Relaxed structures from a DFT study of the reaction PH2C(CH3)3(g) → PH2* + C(CH3)3* (dissociative adsorption; the two halves go to the two atoms of one dimer) at whichever two nearby dimer atoms give the lowest path (bare Si and bare Si) on clean Si(001)-2×1

They can include metastable forms and reference structures, such as a clean host or a free molecule. Learned potentials proposed many of the starting structures, and made any amorphous part.

A slab (C4H43PSi112), relaxed in r2SCAN+rVV10 with the first 64 atoms held:
160
Lattice="15.3748 0 0 0 15.3748 0 0 0 27.5" pbc="T T F"
H 1.922 0.789 6
H 5.766 0.789 6
H 9.609 0.789 6
H 13.453 0.789 6
H 1.922 3.055 6
H 5.766 3.055 6
H 9.609 3.055 6
H 13.453 3.055 6
H 1.922 4.633 6
H 5.766 4.633 6
H 9.609 4.633 6
H 13.453 4.633 6
H 1.922 6.899 6
H 5.766 6.899 6
H 9.609 6.899 6
H 13.453 6.899 6
H 1.922 8.476 6
H 5.766 8.476 6
H 9.609 8.476 6
H 13.453 8.476 6
H 1.922 10.742 6
H 5.766 10.742 6
H 9.609 10.742 6
H 13.453 10.742 6
H 1.922 12.32 6
H 5.766 12.32 6
H 9.609 12.32 6
H 13.453 12.32 6
H 1.922 14.586 6
H 5.766 14.586 6
H 9.609 14.586 6
H 13.453 14.586 6
Si 1.922 1.922 6.968
Si 5.766 1.922 6.968
Si 9.609 1.922 6.968
Si 13.453 1.922 6.968
Si 1.922 5.766 6.968
Si 5.766 5.766 6.968
Si 9.609 5.766 6.968
Si 13.453 5.766 6.968
Si 1.922 9.609 6.968
Si 5.766 9.609 6.968
Si 9.609 9.609 6.968
Si 13.453 9.609 6.968
Si 1.922 13.453 6.968
Si 5.766 13.453 6.968
Si 9.609 13.453 6.968
Si 13.453 13.453 6.968
Si 0 1.922 8.327
Si 3.844 1.922 8.327
Si 7.687 1.922 8.327
Si 11.531 1.922 8.327
Si 0 5.766 8.327
Si 3.844 5.766 8.327
Si 7.687 5.766 8.327
Si 11.531 5.766 8.327
Si 0 9.609 8.327
Si 3.844 9.609 8.327
Si 7.687 9.609 8.327
Si 11.531 9.609 8.327
Si 0 13.453 8.327
Si 3.844 13.453 8.327
Si 7.687 13.453 8.327
Si 11.531 13.453 8.327
Si 3.862 0 9.685
Si 7.63 0 9.685
Si 11.55 0.002 9.682
Si 15.308 -0.001 9.683
Si 3.907 3.843 9.68
Si 7.67 3.843 9.682
Si 11.595 3.843 9.679
Si 15.358 3.843 9.684
Si 3.861 7.688 9.687
Si 7.63 7.689 9.687
Si 11.544 7.688 9.687
Si 15.307 7.689 9.685
Si 3.909 11.53 9.68
Si 7.674 11.531 9.685
Si 11.595 11.53 9.68
Si 15.356 11.531 9.686
Si 1.89 0 10.94
Si 9.588 -0.001 10.944
Si 1.953 3.844 10.939
Si 9.639 3.841 10.933
Si 1.889 7.689 10.942
Si 1.954 11.531 10.936
Si 9.643 11.526 10.94
Si 9.583 7.696 10.955
Si 5.74 0 11.14
Si 5.792 3.843 11.138
Si 13.481 3.843 11.139
Si 5.739 7.688 11.143
Si 13.419 7.694 11.145
Si 5.793 11.529 11.138
Si 13.479 11.532 11.142
Si 13.421 15.371 11.144
Si 1.919 1.922 12.268
Si 9.612 1.925 12.264
Si 1.92 5.766 12.268
Si 9.616 5.758 12.258
Si 1.919 9.614 12.27
Si 9.604 9.614 12.282
Si 1.92 13.451 12.264
Si 9.622 13.452 12.255
Si 5.764 1.924 12.549
Si 13.446 1.921 12.548
Si 5.763 5.761 12.546
Si 13.448 5.765 12.544
Si 5.774 13.451 12.544
Si 5.769 9.61 12.553
Si 13.431 9.617 12.558
Si 13.434 13.45 12.555
Si 7.829 13.526 13.747
Si 0.1 1.812 13.8
Si 7.792 1.814 13.798
Si 3.736 2.036 13.804
Si 11.42 2.03 13.805
Si 3.736 5.66 13.804
Si 11.424 5.653 13.797
Si 7.797 5.85 13.785
Si 0.1 5.872 13.799
Si 0.095 9.504 13.8
Si 7.806 9.528 13.787
Si 3.74 9.721 13.803
Si 11.409 9.75 13.829
Si 11.409 13.322 13.821
Si 3.742 13.353 13.792
Si 0.097 13.559 13.796
Si 2.849 0.005 14.527
Si 0.978 3.843 14.536
Si 8.693 3.833 14.536
Si 2.85 7.692 14.533
Si 10.558 7.698 14.506
Si 0.973 11.532 14.541
Si 10.54 15.364 14.515
Si 8.511 11.527 14.831
Si 8.341 7.676 15.192
Si 8.315 15.354 15.21
Si 3.202 3.847 15.263
Si 10.915 3.844 15.269
Si 0.626 7.689 15.256
Si 3.208 11.542 15.256
Si 10.895 11.539 15.349
Si 0.627 15.371 15.257
H 6.026 12.348 16.424
H 6.47 9.086 16.817
P 7.328 11.912 16.759
H 5.106 10.086 17.37
H 7.862 13.067 17.363
H 8.82 9.527 17.722
C 6.066 9.651 17.66
C 7.047 10.721 18.145
H 5.889 8.943 18.474
C 8.39 10.107 18.54
H 9.113 10.868 18.844
H 5.497 11.989 19.018
C 6.436 11.512 19.305
H 8.233 9.431 19.384
H 7.118 12.276 19.681
H 6.22 10.819 20.123

A slab (C4H43PSi112), relaxed in r2SCAN+rVV10 with the first 64 atoms held:
160
Lattice="15.3748 0 0 0 15.3748 0 0 0 27.5" pbc="T T F"
H 1.922 0.789 6
H 5.766 0.789 6
H 9.609 0.789 6
H 13.453 0.789 6
H 1.922 3.055 6
H 5.766 3.055 6
H 9.609 3.055 6
H 13.453 3.055 6
H 1.922 4.633 6
H 5.766 4.633 6
H 9.609 4.633 6
H 13.453 4.633 6
H 1.922 6.899 6
H 5.766 6.899 6
H 9.609 6.899 6
H 13.453 6.899 6
H 1.922 8.476 6
H 5.766 8.476 6
H 9.609 8.476 6
H 13.453 8.476 6
H 1.922 10.742 6
H 5.766 10.742 6
H 9.609 10.742 6
H 13.453 10.742 6
H 1.922 12.32 6
H 5.766 12.32 6
H 9.609 12.32 6
H 13.453 12.32 6
H 1.922 14.586 6
H 5.766 14.586 6
H 9.609 14.586 6
H 13.453 14.586 6
Si 1.922 1.922 6.968
Si 5.766 1.922 6.968
Si 9.609 1.922 6.968
Si 13.453 1.922 6.968
Si 1.922 5.766 6.968
Si 5.766 5.766 6.968
Si 9.609 5.766 6.968
Si 13.453 5.766 6.968
Si 1.922 9.609 6.968
Si 5.766 9.609 6.968
Si 9.609 9.609 6.968
Si 13.453 9.609 6.968
Si 1.922 13.453 6.968
Si 5.766 13.453 6.968
Si 9.609 13.453 6.968
Si 13.453 13.453 6.968
Si 0 1.922 8.327
Si 3.844 1.922 8.327
Si 7.687 1.922 8.327
Si 11.531 1.922 8.327
Si 0 5.766 8.327
Si 3.844 5.766 8.327
Si 7.687 5.766 8.327
Si 11.531 5.766 8.327
Si 0 9.609 8.327
Si 3.844 9.609 8.327
Si 7.687 9.609 8.327
Si 11.531 9.609 8.327
Si 0 13.453 8.327
Si 3.844 13.453 8.327
Si 7.687 13.453 8.327
Si 11.531 13.453 8.327
Si 11.56 0 9.682
Si 15.318 0.001 9.68
Si 3.899 3.846 9.677
Si 7.667 3.847 9.679
Si 11.588 3.843 9.683
Si 15.35 3.843 9.689
Si 3.872 7.689 9.693
Si 7.627 7.686 9.686
Si 11.543 7.685 9.685
Si 15.318 7.685 9.675
Si 3.901 11.53 9.681
Si 7.65 11.531 9.674
Si 11.574 11.535 9.686
Si 15.352 11.533 9.687
Si 3.874 15.372 9.691
Si 7.649 15.372 9.692
Si 1.898 0.001 10.939
Si 1.948 3.845 10.941
Si 9.629 3.847 10.938
Si 1.895 7.688 10.937
Si 1.948 11.532 10.942
Si 9.605 11.541 10.933
Si 9.578 7.685 10.952
Si 9.609 15.365 10.96
Si 13.438 0.006 11.138
Si 5.785 3.855 11.127
Si 13.432 7.675 11.123
Si 5.78 11.522 11.141
Si 13.468 11.541 11.137
Si 5.76 15.36 11.148
Si 13.472 3.835 11.15
Si 5.751 7.699 11.162
Si 9.529 9.619 12.239
Si 1.921 1.922 12.267
Si 9.668 1.927 12.257
Si 1.92 5.768 12.267
Si 9.61 5.761 12.283
Si 1.925 9.608 12.267
Si 9.613 13.445 12.29
Si 1.927 13.455 12.269
Si 5.746 1.93 12.519
Si 13.451 5.766 12.548
Si 13.471 9.601 12.51
Si 13.436 1.916 12.566
Si 5.768 5.763 12.555
Si 5.799 9.62 12.582
Si 5.787 13.435 12.559
Si 13.452 13.461 12.55
Si 7.779 1.926 13.747
Si 11.407 9.623 13.674
Si 0.101 1.813 13.799
Si 11.406 1.932 13.822
Si 3.737 2.035 13.801
Si 11.433 5.645 13.816
Si 3.736 5.662 13.804
Si 0.104 5.873 13.803
Si 7.79 5.865 13.826
Si 0.103 9.496 13.798
Si 3.746 9.717 13.8
Si 7.831 9.661 13.846
Si 3.748 13.342 13.8
Si 7.804 13.292 13.839
Si 11.418 13.524 13.791
Si 0.105 13.568 13.799
Si 0.988 3.841 14.533
Si 8.766 3.877 14.545
Si 2.855 7.693 14.54
Si 10.494 7.651 14.52
Si 0.978 11.533 14.526
Si 8.732 15.316 14.507
Si 2.869 15.373 14.533
Si 10.642 11.538 14.826
Si 10.936 0.026 15.163
Si 10.975 3.805 15.244
Si 8.29 7.736 15.186
Si 3.197 11.529 15.248
Si 0.643 0.004 15.258
Si 3.212 3.847 15.263
Si 0.624 7.686 15.267
Si 8.28 11.491 15.332
H 13.055 10.426 16.395
H 12.961 13.737 16.601
P 11.829 11.04 16.731
H 14.25 12.647 17.157
H 11.173 9.982 17.395
C 13.347 13.184 17.46
H 10.629 13.592 17.652
C 12.295 12.241 18.053
H 13.634 13.918 18.216
C 11.041 13.007 18.477
H 13.751 10.86 18.923
H 10.263 12.339 18.853
C 12.882 11.45 19.224
H 11.308 13.702 19.277
H 12.144 10.781 19.672
H 13.208 12.155 19.992
